Relaxed point defects in NbGe2 (P6222)

Each is one defect in a periodic cell, named by the atoms that it adds and removes. Nearby atoms may have rearranged, and its site needn't be the most stable one. Unless it was free, the lattice is the bulk crystal's, which may come from another functional.

One interstitial O atom (Ge12Nb6O), relaxed in r2SCAN with the lattice free:
19
Lattice="-2.5128 -4.3125 -0.0044 -4.9738 -0.0298 0.2673 0.7248 -0.4266 -14.6111" pbc="T T T"
Ge -0.179 -1.389 -13.617
Nb -2.698 -2.84 -13.536
Ge -5.252 -4.307 -13.424
Nb -1.346 -0.797 -11.299
Ge -3.812 -2.178 -11.093
Ge -6.243 -3.599 -11.003
O -1.018 -0.544 -9.368
Ge -3.784 -2.997 -8.519
Nb -1.365 -2.132 -8.111
Ge -3.485 -0.452 -7.777
Ge -1.283 -0.668 -5.876
Nb -3.808 -2.214 -5.682
Ge -6.337 -3.62 -5.552
Ge -2.479 -3.005 -3.497
Ge -4.955 -1.534 -3.378
Nb -2.439 -0.131 -3.431
Ge -3.58 -3.8 -1.214
Nb -6.07 -2.354 -1.053
Ge -3.6 -0.904 -1.138
